Relaxed structures from a DFT study of these cases:
- a 2-atom Pd cluster on α-cristobalite SiO2(101) with 4.9 single silanols per nm²
- a single Pd adatom on α-cristobalite SiO2(101) with 4.9 single silanols per nm²
- a 3-atom Pd cluster on α-cristobalite SiO2(101) with 4.9 single silanols per nm²
- a 4-atom Pd cluster on α-cristobalite SiO2(101) with 4.9 single silanols per nm²
- a 5-atom Pd cluster on α-cristobalite SiO2(101) with 4.9 single silanols per nm²
- a 6-atom Pd cluster on α-cristobalite SiO2(101) with 4.9 single silanols per nm²

They can include metastable forms and reference structures, such as a clean host or a free molecule. Learned potentials proposed many of the starting structures, and made any amorphous part.

A slab (H16O64Pd3Si32), relaxed in rev-vdW-DF2 with the first 40 atoms held:
115
Lattice="12.8567 0 0 -2.0524 12.6918 0 0 0 26.8" pbc="T T F"
H 7.08 2.814 2
H 3.353 5.987 2
H -0.375 9.16 2
H 8.755 12.333 2
H 1.73 0.184 2.474
H 10.859 3.357 2.474
H 7.132 6.53 2.474
H 3.405 9.703 2.474
O 5.86 1.102 3.332
O 2.133 4.275 3.332
O 11.262 7.448 3.332
O 7.535 10.621 3.332
Si 6.589 2.542 3.355
Si 2.862 5.715 3.355
Si -0.866 8.888 3.355
Si 8.264 12.061 3.355
Si 2.254 0.294 3.843
O 9.267 0.518 3.774
Si 11.383 3.467 3.843
O 5.539 3.691 3.774
Si 7.656 6.64 3.843
O 1.812 6.864 3.774
Si 3.929 9.813 3.843
O 10.941 10.037 3.774
O 0 2.816 3.898
O 9.129 5.989 3.898
O 5.402 9.162 3.898
O 1.675 12.335 3.898
Si 5.232 0.017 4.345
O 2.383 1.84 4.29
Si 1.505 3.19 4.345
O 11.512 5.013 4.29
Si 10.634 6.363 4.345
O 7.785 8.186 4.29
Si 6.907 9.536 4.345
O 4.058 11.359 4.29
O 7.806 2.578 4.414
O 4.078 5.75 4.414
O 0.351 8.923 4.414
O 9.48 12.096 4.414
Si 9.106 1.713 4.87
O 10.414 2.677 4.891
Si 5.379 4.887 4.866
O 6.689 5.845 4.892
Si 1.648 8.06 4.872
O 2.959 9.019 4.89
Si 10.783 11.235 4.872
O -0.767 12.198 4.889
O 5.253 0.662 5.841
O 1.537 3.847 5.832
O 10.626 7.024 5.831
O 6.949 10.185 5.832
O 8.904 1.122 6.372
O 5.189 4.27 6.365
O 1.421 7.465 6.369
O 10.602 10.66 6.379
Si 4.612 0.434 7.311
O 0.079 2.184 7.265
Si 0.856 3.613 7.28
O 9.212 5.39 7.337
Si 9.983 6.831 7.306
O 5.413 8.596 7.272
Si 6.27 9.978 7.289
O 1.777 11.701 7.323
O 3.599 1.67 7.648
O -0.176 4.819 7.613
O 5.271 11.228 7.585
O 8.954 8.03 7.66
Si 9.425 1.336 7.903
Si 5.713 4.567 7.878
Si 1.959 7.657 7.899
Si -1.746 10.88 7.916
O 10.897 0.695 8.123
O 5.869 6.153 8.144
O 3.428 6.987 8.068
O 9.585 2.921 8.238
O 7.161 3.888 8.16
O -0.28 10.226 8.153
O 2.122 9.231 8.267
O -1.58 12.46 8.279
O 5.777 0.499 8.45
Si 12.438 1.117 8.402
O 2.024 3.654 8.422
Si 8.714 4.274 8.405
O 11.183 6.87 8.403
Si 4.951 7.486 8.375
O 7.416 9.996 8.441
Si 1.271 10.607 8.436
Si 3.348 2.795 8.789
Si -0.396 5.944 8.778
Si 8.759 9.155 8.844
Si 5.043 12.295 8.794
O 8.376 0.606 8.91
O 4.636 3.827 8.895
O 0.924 6.887 8.901
O 10.04 10.156 8.891
O 5.169 8.187 9.831
O -0.246 1.806 9.883
O 8.933 4.842 9.949
O 1.477 11.226 9.936
H 9.866 4.988 10.224
O -0.837 5.206 10.181
O 4.685 11.528 10.196
H 0.617 1.67 10.313
O 3.028 2.159 10.262
O 8.632 8.509 10.327
H 2.391 11.194 10.278
H -0.429 4.344 10.383
H 5.112 10.666 10.36
H 7.833 7.98 10.544
H 3.619 1.471 10.612
H 5.23 7.576 10.628
Pd 4.969 4.955 10.917
Pd 7.357 5.691 11.307
Pd 5.537 6.519 12.717

A slab (H16O64Pd4Si32, net moment 2 μB), relaxed in r2SCAN+rVV10 with the first 40 atoms held:
116
Lattice="12.8567 0 0 -2.0524 12.6918 0 0 0 26.8" pbc="T T F"
H 7.08 2.814 2
H 3.353 5.987 2
H -0.375 9.16 2
H 8.755 12.333 2
H 1.73 0.184 2.474
H 10.859 3.357 2.474
H 7.132 6.53 2.474
H 3.405 9.703 2.474
O 5.86 1.102 3.332
O 2.133 4.275 3.332
O 11.262 7.448 3.332
O 7.535 10.621 3.332
Si 6.589 2.542 3.355
Si 2.862 5.715 3.355
Si -0.866 8.888 3.355
Si 8.264 12.061 3.355
Si 2.254 0.294 3.843
O 9.267 0.518 3.774
Si 11.383 3.467 3.843
O 5.539 3.691 3.774
Si 7.656 6.64 3.843
O 1.812 6.864 3.774
Si 3.929 9.813 3.843
O 10.941 10.037 3.774
O 0 2.816 3.898
O 9.129 5.989 3.898
O 5.402 9.162 3.898
O 1.675 12.335 3.898
Si 5.232 0.017 4.345
O 2.383 1.84 4.29
Si 1.505 3.19 4.345
O 11.512 5.013 4.29
Si 10.634 6.363 4.345
O 7.785 8.186 4.29
Si 6.907 9.536 4.345
O 4.058 11.359 4.29
O 7.806 2.578 4.414
O 4.078 5.75 4.414
O 0.351 8.923 4.414
O 9.48 12.096 4.414
Si 5.381 4.893 4.838
Si 9.104 1.718 4.851
O 10.407 2.675 4.866
O 6.679 5.852 4.865
Si 1.649 8.063 4.855
O 2.952 9.02 4.864
Si 10.779 11.237 4.853
O -0.774 12.194 4.865
O 5.224 0.655 5.833
O 1.54 3.825 5.829
O 10.637 7.018 5.82
O 6.94 10.182 5.821
O 8.904 1.142 6.347
O 5.224 4.264 6.317
O 1.461 7.47 6.346
O 10.584 10.665 6.349
O 0.07 2.184 7.25
Si 4.612 0.449 7.313
Si 0.869 3.591 7.274
O 9.213 5.4 7.301
Si 9.999 6.82 7.286
O 5.402 8.648 7.292
Si 6.278 10.007 7.277
O 1.795 11.718 7.356
O -0.139 4.809 7.6
O 8.989 8.024 7.636
O 5.314 11.261 7.586
O 3.605 1.668 7.672
Si 5.729 4.591 7.814
Si 9.429 1.367 7.863
Si 1.968 7.679 7.874
Si -1.754 10.871 7.872
O 5.87 6.177 8.037
O 10.889 0.719 8.067
O 7.165 3.929 8.133
O 3.438 7.039 8.088
O -0.29 10.229 8.065
O 9.575 2.944 8.193
O 2.097 9.246 8.229
O -1.616 12.442 8.238
Si 4.973 7.493 8.336
O 5.804 0.519 8.403
Si 12.427 1.105 8.355
O 2.014 3.592 8.42
Si 8.717 4.293 8.366
O 11.193 6.828 8.375
O 7.439 9.99 8.401
Si 1.241 10.608 8.408
Si -0.367 5.939 8.741
Si 3.386 2.819 8.784
O 4.606 3.914 8.785
O 0.931 6.898 8.845
Si 8.771 9.15 8.793
Si 5.066 12.345 8.764
O 8.389 0.651 8.87
O 10.054 10.131 8.85
O -0.252 1.772 9.832
O 5.276 8.089 9.821
O 8.937 4.875 9.888
O 1.333 11.166 9.923
O -0.767 5.22 10.15
H 9.852 5.014 10.181
O 4.726 11.611 10.173
O 3.282 2.195 10.274
O 8.582 8.482 10.256
H 2.202 11.393 10.272
H 0.492 1.464 10.359
H -0.327 4.393 10.371
H 5.182 10.79 10.38
H 5.289 7.41 10.541
H 7.684 8.208 10.486
Pd 4.762 5.066 10.75
H 3.816 2.638 10.954
Pd 7.304 5.639 11.237
Pd 6.037 3.923 12.746
Pd 5.441 6.358 12.804

A slab (H16O64Pd4Si32, net moment 2 μB), relaxed in r2SCAN+rVV10 with the first 40 atoms held:
116
Lattice="12.8567 0 0 -2.0524 12.6918 0 0 0 26.8" pbc="T T F"
H 7.08 2.814 2
H 3.353 5.987 2
H -0.375 9.16 2
H 8.755 12.333 2
H 1.73 0.184 2.474
H 10.859 3.357 2.474
H 7.132 6.53 2.474
H 3.405 9.703 2.474
O 5.86 1.102 3.332
O 2.133 4.275 3.332
O 11.262 7.448 3.332
O 7.535 10.621 3.332
Si 6.589 2.542 3.355
Si 2.862 5.715 3.355
Si -0.866 8.888 3.355
Si 8.264 12.061 3.355
Si 2.254 0.294 3.843
O 9.267 0.518 3.774
Si 11.383 3.467 3.843
O 5.539 3.691 3.774
Si 7.656 6.64 3.843
O 1.812 6.864 3.774
Si 3.929 9.813 3.843
O 10.941 10.037 3.774
O 0 2.816 3.898
O 9.129 5.989 3.898
O 5.402 9.162 3.898
O 1.675 12.335 3.898
Si 5.232 0.017 4.345
O 2.383 1.84 4.29
Si 1.505 3.19 4.345
O 11.512 5.013 4.29
Si 10.634 6.363 4.345
O 7.785 8.186 4.29
Si 6.907 9.536 4.345
O 4.058 11.359 4.29
O 7.806 2.578 4.414
O 4.078 5.75 4.414
O 0.351 8.923 4.414
O 9.48 12.096 4.414
Si 1.651 8.063 4.848
Si 9.099 1.718 4.852
O 10.408 2.669 4.867
Si 5.375 4.89 4.851
O 6.68 5.846 4.866
O 2.953 9.02 4.867
Si 10.783 11.24 4.853
O -0.774 12.198 4.865
O 5.243 0.687 5.812
O 1.565 3.833 5.822
O 10.639 6.972 5.847
O 6.942 10.168 5.829
O 8.863 1.139 6.342
O 5.155 4.305 6.336
O 1.452 7.467 6.337
O 10.636 10.672 6.362
O 0.03 2.22 7.202
O 1.814 11.69 7.241
Si 4.611 0.439 7.272
Si 0.898 3.588 7.263
O 9.236 5.311 7.333
Si 10.019 6.725 7.317
O 5.527 8.484 7.256
Si 6.301 9.905 7.283
O -0.104 4.816 7.587
O 5.273 11.099 7.633
O 3.569 1.602 7.657
O 9.019 7.942 7.689
Si 1.994 7.682 7.847
Si 9.39 1.314 7.862
Si 5.674 4.477 7.859
Si -1.714 10.932 7.882
O 10.865 0.669 7.989
O 7.135 3.809 8.013
O 3.456 7.039 8.044
O -0.25 10.309 8.144
O 5.846 6.042 8.24
O 2.127 9.249 8.193
O -1.629 12.509 8.216
Si 12.372 1.143 8.294
O 9.534 2.87 8.272
O 5.806 0.451 8.358
O 2.016 3.538 8.421
Si 8.647 4.223 8.39
O 11.202 6.732 8.427
Si 4.997 7.408 8.351
O 7.473 9.924 8.399
Si 1.314 10.629 8.354
Si -0.294 5.921 8.748
Si 5.038 12.252 8.748
O 8.389 0.515 8.85
Si 3.367 2.722 8.826
O 4.619 3.749 8.833
O 0.953 6.941 8.845
Si 8.81 9.105 8.791
O 10.075 10.137 8.822
O 12.521 1.84 9.774
O 5.162 8.065 9.834
O 1.636 11.243 9.839
H -0.434 2.796 9.885
O 8.657 4.816 9.894
O -0.475 5.09 10.145
H 2.57 11.379 10.078
O 4.612 11.562 10.165
O 3.263 2.095 10.3
H 9.458 5.208 10.251
H 5.927 7.78 10.343
O 8.64 8.423 10.254
H 5.062 10.754 10.431
H 2.608 1.417 10.544
H -0.055 5.431 10.937
H 8.974 8.933 11.014
Pd 10.564 10.681 11.029
Pd 0.15 0.533 11.534
Pd 0.157 11.551 11.492
Pd -1.577 11.482 13.298

A slab (H16O64Pd4Si32, net moment 2 μB), relaxed in r2SCAN+rVV10 with the first 40 atoms held:
116
Lattice="12.8567 0 0 -2.0524 12.6918 0 0 0 26.8" pbc="T T F"
H 7.08 2.814 2
H 3.353 5.987 2
H -0.375 9.16 2
H 8.755 12.333 2
H 1.73 0.184 2.474
H 10.859 3.357 2.474
H 7.132 6.53 2.474
H 3.405 9.703 2.474
O 5.86 1.102 3.332
O 2.133 4.275 3.332
O 11.262 7.448 3.332
O 7.535 10.621 3.332
Si 6.589 2.542 3.355
Si 2.862 5.715 3.355
Si -0.866 8.888 3.355
Si 8.264 12.061 3.355
Si 2.254 0.294 3.843
O 9.267 0.518 3.774
Si 11.383 3.467 3.843
O 5.539 3.691 3.774
Si 7.656 6.64 3.843
O 1.812 6.864 3.774
Si 3.929 9.813 3.843
O 10.941 10.037 3.774
O 0 2.816 3.898
O 9.129 5.989 3.898
O 5.402 9.162 3.898
O 1.675 12.335 3.898
Si 5.232 0.017 4.345
O 2.383 1.84 4.29
Si 1.505 3.19 4.345
O 11.512 5.013 4.29
Si 10.634 6.363 4.345
O 7.785 8.186 4.29
Si 6.907 9.536 4.345
O 4.058 11.359 4.29
O 7.806 2.578 4.414
O 4.078 5.75 4.414
O 0.351 8.923 4.414
O 9.48 12.096 4.414
Si 5.381 4.893 4.844
Si 9.104 1.717 4.855
O 10.408 2.673 4.866
O 6.68 5.851 4.864
Si 1.647 8.063 4.852
O 2.951 9.018 4.865
Si 10.778 11.237 4.851
O -0.774 12.193 4.867
O 5.223 0.641 5.841
O 1.538 3.818 5.833
O 10.651 7.025 5.816
O 6.97 10.186 5.818
O 5.224 4.286 6.334
O 1.425 7.472 6.337
O 10.575 10.658 6.345
O 8.902 1.149 6.355
O 9.262 5.33 7.238
O 5.394 8.621 7.197
Si 4.62 0.433 7.325
O 0.1 2.154 7.263
Si 0.883 3.571 7.283
Si 10.014 6.766 7.269
Si 6.282 9.969 7.256
O 1.772 11.716 7.366
O -0.137 4.776 7.624
O 8.964 7.933 7.638
O 5.319 11.22 7.573
O 3.638 1.667 7.697
Si 5.734 4.617 7.833
Si 9.419 1.347 7.879
Si 1.953 7.672 7.856
Si 11.087 10.848 7.869
O 3.423 7.025 8.018
O 10.888 0.712 8.068
O 7.174 3.961 8.138
O 5.863 6.204 8.063
O -0.307 10.203 8.064
O 2.088 9.238 8.223
O 9.554 2.914 8.25
Si 4.942 7.518 8.293
O -1.633 12.411 8.261
O 5.813 0.465 8.415
Si 12.427 1.087 8.366
O 2.036 3.588 8.42
Si 8.733 4.292 8.364
O 11.195 6.8 8.37
O 7.429 9.914 8.399
Si 1.222 10.594 8.408
Si -0.36 5.923 8.748
Si 3.412 2.827 8.799
O 4.627 3.923 8.813
O 0.932 6.889 8.842
Si 8.766 9.077 8.761
O 10.026 10.091 8.831
Si 5.075 12.283 8.768
O 8.392 0.598 8.876
O 5.144 8.226 9.739
O -0.259 1.744 9.848
O 8.981 4.96 9.839
O 1.299 11.141 9.928
H 9.897 5.054 10.145
O -0.759 5.233 10.171
O 8.588 8.289 10.183
H 5.014 10.569 10.207
O 4.776 11.504 10.162
H 0.533 1.499 10.336
O 3.291 2.203 10.289
H 2.158 11.394 10.282
H -0.31 4.42 10.421
H 5.383 7.617 10.486
Pd 4.861 5.142 10.77
H 3.78 2.679 10.978
Pd 7.407 6.154 11.025
H 8.599 8.794 10.999
Pd 6.493 4.336 12.599
Pd 5.516 6.649 12.687

A slab (H16O64Pd4Si32, net moment 2 μB), relaxed in r2SCAN+rVV10 with the first 40 atoms held:
116
Lattice="12.8567 0 0 -2.0524 12.6918 0 0 0 26.8" pbc="T T F"
H 7.08 2.814 2
H 3.353 5.987 2
H -0.375 9.16 2
H 8.755 12.333 2
H 1.73 0.184 2.474
H 10.859 3.357 2.474
H 7.132 6.53 2.474
H 3.405 9.703 2.474
O 5.86 1.102 3.332
O 2.133 4.275 3.332
O 11.262 7.448 3.332
O 7.535 10.621 3.332
Si 6.589 2.542 3.355
Si 2.862 5.715 3.355
Si -0.866 8.888 3.355
Si 8.264 12.061 3.355
Si 2.254 0.294 3.843
O 9.267 0.518 3.774
Si 11.383 3.467 3.843
O 5.539 3.691 3.774
Si 7.656 6.64 3.843
O 1.812 6.864 3.774
Si 3.929 9.813 3.843
O 10.941 10.037 3.774
O 0 2.816 3.898
O 9.129 5.989 3.898
O 5.402 9.162 3.898
O 1.675 12.335 3.898
Si 5.232 0.017 4.345
O 2.383 1.84 4.29
Si 1.505 3.19 4.345
O 11.512 5.013 4.29
Si 10.634 6.363 4.345
O 7.785 8.186 4.29
Si 6.907 9.536 4.345
O 4.058 11.359 4.29
O 7.806 2.578 4.414
O 4.078 5.75 4.414
O 0.351 8.923 4.414
O 9.48 12.096 4.414
Si 9.107 1.722 4.842
Si 10.774 11.237 4.849
O 10.41 2.674 4.865
Si 5.378 4.892 4.858
O 6.681 5.846 4.864
Si 1.651 8.064 4.853
O 2.951 9.024 4.864
O -0.773 12.187 4.867
O 1.522 3.858 5.806
O 10.691 7.017 5.816
O 6.956 10.187 5.818
O 5.201 0.607 5.854
O 8.906 1.151 6.335
O 1.475 7.48 6.349
O 10.533 10.662 6.338
O 5.221 4.325 6.373
O 9.327 5.295 7.224
O 5.56 8.49 7.227
O 0.317 2.112 7.333
Si 0.972 3.588 7.29
Si 10.07 6.731 7.271
Si 6.341 9.905 7.277
Si 4.686 0.408 7.374
O 1.817 11.706 7.495
O 9.02 7.896 7.64
O -0.111 4.718 7.683
O 5.322 11.089 7.665
Si 9.533 1.335 7.814
O 3.741 1.665 7.765
Si 11.1 10.79 7.846
O 11.014 0.714 7.881
Si 5.795 4.544 7.876
Si 2.009 7.651 7.87
O -0.287 10.127 7.913
O 3.492 7.043 8.048
O 7.257 3.897 8.074
O 9.654 2.887 8.237
O 2.218 3.736 8.302
O 5.91 6.105 8.252
O 2.118 9.214 8.277
O -1.576 12.337 8.292
O 5.958 0.395 8.365
Si 12.517 1.044 8.361
Si 8.808 4.253 8.355
O 11.244 6.764 8.381
Si 5.022 7.452 8.352
O 7.521 9.918 8.377
Si 1.191 10.527 8.406
O 8.57 0.529 8.82
Si 3.465 2.86 8.826
Si -0.312 5.893 8.783
O 0.989 6.851 8.836
Si 8.809 9.033 8.774
O 10.105 10.001 8.844
Si 5.227 12.264 8.776
O 4.804 3.783 8.924
O 8.989 4.926 9.825
O 5.143 8.13 9.823
O 12.542 1.656 9.866
O 1.062 10.933 9.996
Pd 2.537 0.342 10.211
H 9.865 4.843 10.225
O -0.687 5.259 10.232
H 6.03 8.185 10.203
O 8.44 8.349 10.2
O 5.23 11.576 10.269
H 0.392 1.31 10.441
O 2.99 2.454 10.351
H 8.815 7.485 10.396
H 4.649 10.823 10.433
H 1.874 11.271 10.48
Pd 6.033 2.239 10.584
H -0.149 4.536 10.57
H 3.787 2.207 10.942
Pd 4.655 0.349 11.663
Pd 7.189 0.461 11.952

A slab (H16O64Pd4Si32, net moment 2 μB), relaxed in r2SCAN+rVV10 with the first 40 atoms held:
116
Lattice="12.8567 0 0 -2.0524 12.6918 0 0 0 26.8" pbc="T T F"
H 7.08 2.814 2
H 3.353 5.987 2
H -0.375 9.16 2
H 8.755 12.333 2
H 1.73 0.184 2.474
H 10.859 3.357 2.474
H 7.132 6.53 2.474
H 3.405 9.703 2.474
O 5.86 1.102 3.332
O 2.133 4.275 3.332
O 11.262 7.448 3.332
O 7.535 10.621 3.332
Si 6.589 2.542 3.355
Si 2.862 5.715 3.355
Si -0.866 8.888 3.355
Si 8.264 12.061 3.355
Si 2.254 0.294 3.843
O 9.267 0.518 3.774
Si 11.383 3.467 3.843
O 5.539 3.691 3.774
Si 7.656 6.64 3.843
O 1.812 6.864 3.774
Si 3.929 9.813 3.843
O 10.941 10.037 3.774
O 0 2.816 3.898
O 9.129 5.989 3.898
O 5.402 9.162 3.898
O 1.675 12.335 3.898
Si 5.232 0.017 4.345
O 2.383 1.84 4.29
Si 1.505 3.19 4.345
O 11.512 5.013 4.29
Si 10.634 6.363 4.345
O 7.785 8.186 4.29
Si 6.907 9.536 4.345
O 4.058 11.359 4.29
O 7.806 2.578 4.414
O 4.078 5.75 4.414
O 0.351 8.923 4.414
O 9.48 12.096 4.414
Si 5.377 4.894 4.849
Si 1.644 8.066 4.844
Si 9.104 1.717 4.855
O 10.408 2.673 4.866
O 6.683 5.845 4.869
O 2.956 9.012 4.869
Si 10.781 11.237 4.853
O -0.774 12.196 4.863
O 5.268 0.67 5.822
O 1.525 3.836 5.822
O 10.66 6.998 5.829
O 6.957 10.151 5.835
O 8.904 1.137 6.349
O 1.391 7.49 6.333
O 10.621 10.645 6.346
O 5.171 4.334 6.354
O 1.886 11.6 7.215
Si 4.672 0.348 7.282
O 0.165 2.137 7.283
Si 0.924 3.56 7.29
O 9.369 5.279 7.315
Si 10.087 6.73 7.311
O 5.674 8.406 7.312
Si 6.385 9.861 7.314
O 3.611 1.494 7.702
O -0.082 4.751 7.696
O 9.044 7.895 7.707
O 5.315 11.018 7.673
O 3.498 6.995 7.819
Si 2.031 7.653 7.804
Si 9.454 1.284 7.868
Si 5.74 4.46 7.859
Si -1.689 10.842 7.861
O 10.934 0.658 7.998
O 7.228 3.87 7.972
O -0.21 10.218 8.047
O -1.563 12.406 8.236
O 9.577 2.836 8.299
O 2.149 3.586 8.349
O 2.17 9.193 8.253
Si 1.33 10.573 8.345
O 5.858 0.375 8.377
Si 12.455 1.057 8.359
Si 8.751 4.219 8.378
O 5.806 5.992 8.391
O 11.302 6.785 8.379
Si 4.973 7.391 8.357
O 7.566 9.922 8.41
O 8.445 0.47 8.836
Si 3.417 2.695 8.765
O 4.766 3.591 8.83
Si -0.278 5.906 8.811
Si 8.886 9.069 8.825
O 10.157 10.064 8.842
Si 5.105 12.186 8.777
O 1.064 6.852 8.85
O 4.994 8.146 9.798
O 1.525 11.253 9.813
O 12.519 1.671 9.857
O 8.779 4.856 9.871
O 3.005 2.04 10.223
H 2.413 11.184 10.188
O 4.732 11.524 10.216
H 0.529 1.777 10.263
H 9.621 4.865 10.34
O -0.586 5.324 10.288
O 8.759 8.461 10.314
H 8.24 7.663 10.437
H 5.154 10.685 10.433
H 3.411 1.202 10.476
H 4.51 7.653 10.502
H 0.18 5.004 10.8
Pd 2.251 6.344 10.805
Pd 4.682 5.349 10.895
Pd 2.79 3.827 11.693
Pd 3.387 5.914 12.994

A slab (H16O64Pd4Si32, net moment 2 μB), relaxed in PBEsol with the first 40 atoms held:
116
Lattice="12.8567 0 0 -2.0524 12.6918 0 0 0 26.8" pbc="T T F"
H 7.08 2.814 2
H 3.353 5.987 2
H -0.375 9.16 2
H 8.755 12.333 2
H 1.73 0.184 2.474
H 10.859 3.357 2.474
H 7.132 6.53 2.474
H 3.405 9.703 2.474
O 5.86 1.102 3.332
O 2.133 4.275 3.332
O 11.262 7.448 3.332
O 7.535 10.621 3.332
Si 6.589 2.542 3.355
Si 2.862 5.715 3.355
Si -0.866 8.888 3.355
Si 8.264 12.061 3.355
Si 2.254 0.294 3.843
O 9.267 0.518 3.774
Si 11.383 3.467 3.843
O 5.539 3.691 3.774
Si 7.656 6.64 3.843
O 1.812 6.864 3.774
Si 3.929 9.813 3.843
O 10.941 10.037 3.774
O 0 2.816 3.898
O 9.129 5.989 3.898
O 5.402 9.162 3.898
O 1.675 12.335 3.898
Si 5.232 0.017 4.345
O 2.383 1.84 4.29
Si 1.505 3.19 4.345
O 11.512 5.013 4.29
Si 10.634 6.363 4.345
O 7.785 8.186 4.29
Si 6.907 9.536 4.345
O 4.058 11.359 4.29
O 7.806 2.578 4.414
O 4.078 5.75 4.414
O 0.351 8.923 4.414
O 9.48 12.096 4.414
Si 9.11 1.722 4.855
O 10.418 2.675 4.881
Si 5.381 4.89 4.874
O 6.687 5.848 4.881
Si 1.653 8.063 4.871
O 2.958 9.024 4.88
Si 10.776 11.236 4.864
O -0.767 12.188 4.884
O 1.527 3.853 5.816
O 10.698 7.026 5.818
O 6.945 10.179 5.832
O 5.201 0.599 5.865
O 8.908 1.168 6.363
O 5.23 4.329 6.403
O 1.48 7.502 6.388
O 10.52 10.676 6.365
O 9.311 5.292 7.211
Si 0.982 3.576 7.31
Si 10.059 6.733 7.269
O 5.525 8.49 7.256
Si 6.325 9.902 7.3
Si 4.673 0.4 7.387
O 0.328 2.094 7.359
O 1.8 11.694 7.509
O 8.998 7.9 7.625
O -0.119 4.705 7.689
O 5.315 11.102 7.693
O 3.722 1.669 7.755
O 11.005 0.729 7.943
Si 9.525 1.363 7.854
Si 5.781 4.55 7.923
Si 1.981 7.668 7.932
Si 11.073 10.792 7.888
O -0.312 10.121 7.958
O 3.466 7.06 8.146
O 7.254 3.921 8.162
O 9.655 2.915 8.294
O 2.228 3.745 8.327
O 5.883 6.112 8.311
O 5.941 0.403 8.394
Si 12.513 1.062 8.427
Si 8.814 4.294 8.4
O 11.23 6.775 8.39
Si 5.005 7.474 8.421
O 2.085 9.227 8.378
O 7.505 9.92 8.409
O -1.596 12.337 8.363
Si 1.159 10.553 8.469
Si -0.341 5.874 8.799
Si 8.786 9.008 8.795
Si 5.217 12.276 8.813
O 8.555 0.556 8.865
Si 3.45 2.827 8.87
O 0.958 6.842 8.889
O 10.078 9.989 8.889
O 4.799 3.762 8.979
O 9.055 5.021 9.846
O 12.549 1.69 9.932
O 5.185 8.161 9.89
O 1.017 11.007 10.054
Pd 2.508 0.384 10.2
H 9.984 4.993 10.168
O -0.775 5.21 10.232
H 6.107 8.205 10.219
O 8.402 8.275 10.204
H 8.704 7.352 10.309
O 5.225 11.585 10.317
O 2.925 2.453 10.406
H 0.482 1.379 10.451
H -0.353 4.368 10.479
H 4.661 10.802 10.469
Pd 5.891 2.219 10.555
H 1.836 11.406 10.553
H 3.761 2.183 10.995
Pd 4.571 0.341 11.701
Pd 7.097 0.475 11.909

A slab (H16O64Pd4Si32, net moment 2 μB), relaxed in rev-vdW-DF2 with the first 40 atoms held:
116
Lattice="12.8567 0 0 -2.0524 12.6918 0 0 0 26.8" pbc="T T F"
H 7.08 2.814 2
H 3.353 5.987 2
H -0.375 9.16 2
H 8.755 12.333 2
H 1.73 0.184 2.474
H 10.859 3.357 2.474
H 7.132 6.53 2.474
H 3.405 9.703 2.474
O 5.86 1.102 3.332
O 2.133 4.275 3.332
O 11.262 7.448 3.332
O 7.535 10.621 3.332
Si 6.589 2.542 3.355
Si 2.862 5.715 3.355
Si -0.866 8.888 3.355
Si 8.264 12.061 3.355
Si 2.254 0.294 3.843
O 9.267 0.518 3.774
Si 11.383 3.467 3.843
O 5.539 3.691 3.774
Si 7.656 6.64 3.843
O 1.812 6.864 3.774
Si 3.929 9.813 3.843
O 10.941 10.037 3.774
O 0 2.816 3.898
O 9.129 5.989 3.898
O 5.402 9.162 3.898
O 1.675 12.335 3.898
Si 5.232 0.017 4.345
O 2.383 1.84 4.29
Si 1.505 3.19 4.345
O 11.512 5.013 4.29
Si 10.634 6.363 4.345
O 7.785 8.186 4.29
Si 6.907 9.536 4.345
O 4.058 11.359 4.29
O 7.806 2.578 4.414
O 4.078 5.75 4.414
O 0.351 8.923 4.414
O 9.48 12.096 4.414
Si 9.107 1.718 4.86
O 10.419 2.674 4.892
Si 5.38 4.888 4.877
O 6.689 5.847 4.891
Si 1.651 8.06 4.873
O 2.959 9.024 4.891
Si 10.776 11.233 4.869
O -0.766 12.189 4.894
O 1.529 3.862 5.818
O 10.692 7.027 5.825
O 6.953 10.193 5.829
O 5.207 0.611 5.868
O 8.886 1.142 6.359
O 5.21 4.312 6.399
O 1.466 7.465 6.377
O 10.527 10.648 6.365
O 9.332 5.28 7.236
O 0.317 2.094 7.344
Si 0.966 3.583 7.308
Si 10.063 6.733 7.286
O 5.559 8.475 7.252
Si 6.331 9.907 7.296
Si 4.681 0.405 7.394
O 1.819 11.686 7.507
O -0.137 4.712 7.693
O 8.99 7.893 7.652
O 5.29 11.089 7.68
Si 9.534 1.316 7.843
O 3.711 1.659 7.779
O 11.015 0.667 7.888
Si 5.802 4.524 7.908
Si 2.014 7.627 7.906
O -0.279 10.088 7.946
Si 11.104 10.769 7.882
O 7.268 3.854 8.091
O 3.5 6.996 8.076
O 9.689 2.874 8.276
O 2.205 3.745 8.343
O 5.944 6.09 8.294
O 2.149 9.197 8.324
O -1.553 12.324 8.334
O 5.94 0.414 8.42
Si 12.514 1.029 8.392
Si 8.82 4.239 8.386
O 11.238 6.786 8.411
Si 5.03 7.434 8.394
O 7.514 9.944 8.408
Si 1.203 10.51 8.445
Si -0.329 5.883 8.815
Si 8.791 9.026 8.809
Si 5.21 12.255 8.818
O 8.567 0.518 8.868
Si 3.453 2.85 8.866
O 0.991 6.831 8.89
O 10.105 9.985 8.897
O 4.808 3.768 8.974
O 12.514 1.654 9.903
O 8.991 4.928 9.863
O 5.14 8.115 9.877
O 1.068 10.924 10.047
O 8.396 8.326 10.236
Pd 2.542 0.33 10.278
H 9.884 4.862 10.256
O -0.732 5.23 10.264
H 6.037 8.169 10.259
O 5.213 11.552 10.316
O 2.977 2.443 10.408
H 8.751 7.437 10.412
H 0.387 1.321 10.479
H 4.632 10.785 10.473
H -0.227 4.46 10.576
H 1.886 11.248 10.556
Pd 6.02 2.231 10.744
H 3.787 2.216 11.014
Pd 4.63 0.312 11.806
Pd 7.197 0.409 12.062
